Relaxed point defects in Ca3BiN (Pm-3m)

Each is one defect in a periodic cell, named by the atoms that it adds and removes. Nearby atoms may have rearranged, and its site needn't be the most stable one. Unless it was free, the lattice is the bulk crystal's, which may come from another functional.

One N vacancy (Bi12Ca36N11), relaxed in r2SCAN:
59
Lattice="4.8854 9.7708 4.8854 4.8854 4.8854 -9.7708 -14.6563 0 14.6563" pbc="T T T"
Ca 2.442 2.447 -4.891
Bi 4.9 9.758 -4.899
Ca 2.447 4.897 -2.463
Ca 0.011 7.306 -2.44
N 2.442 7.328 -2.442
Ca 4.874 7.323 -2.422
Ca 2.463 9.759 -2.447
Ca 4.891 12.209 -2.442
N 7.328 12.214 -2.442
Bi 0.014 4.871 0.014
Ca -2.44 7.306 0.011
Ca 2.44 7.35 -0.011
Bi 4.886 9.772 0
Ca 2.46 12.214 0.011
Ca -4.891 2.447 2.442
N -2.45 2.445 2.444
Ca -0.138 2.443 2.445
Ca -2.463 4.897 2.447
Ca 2.444 5.026 2.444
N -2.442 7.328 2.442
N 2.442 7.338 2.442
Ca -0.011 7.35 2.44
Ca 2.444 9.779 2.444
N 2.443 12.214 2.443
Ca 4.875 12.213 2.425
Ca 2.442 14.648 2.442
Ca -2.447 9.759 2.463
Ca 0.011 12.214 2.46
Bi -4.886 -0.001 4.885
Ca -2.464 2.448 4.897
Bi -9.757 4.9 4.899
Bi -4.9 4.898 4.899
Ca -2.422 7.323 4.874
Ca 2.441 7.35 4.9
Bi -4.899 9.758 4.9
Bi 0 9.772 4.886
Ca -2.442 12.209 4.891
Ca 2.425 12.213 4.875
N -7.328 2.433 7.328
Ca -7.329 4.745 7.327
Ca -4.747 7.328 7.326
N -2.436 7.326 7.326
Ca -2.422 9.782 7.322
Ca 2.422 9.759 7.335
N -2.442 12.214 7.328
Bi -9.771 -0.001 9.771
Bi -9.757 4.898 9.756
Bi -4.9 4.9 9.757
Bi -4.899 9.757 9.757
Ca -2.441 12.191 9.756
Ca -7.33 7.328 9.909
N -12.212 2.445 12.207
Ca -9.759 2.448 12.192
N -7.33 7.326 12.22
Ca -7.335 9.782 12.235
Ca -4.9 12.191 12.215
Ca -12.211 2.443 14.518
Ca -9.756 7.35 17.097
Ca -7.322 9.759 17.078
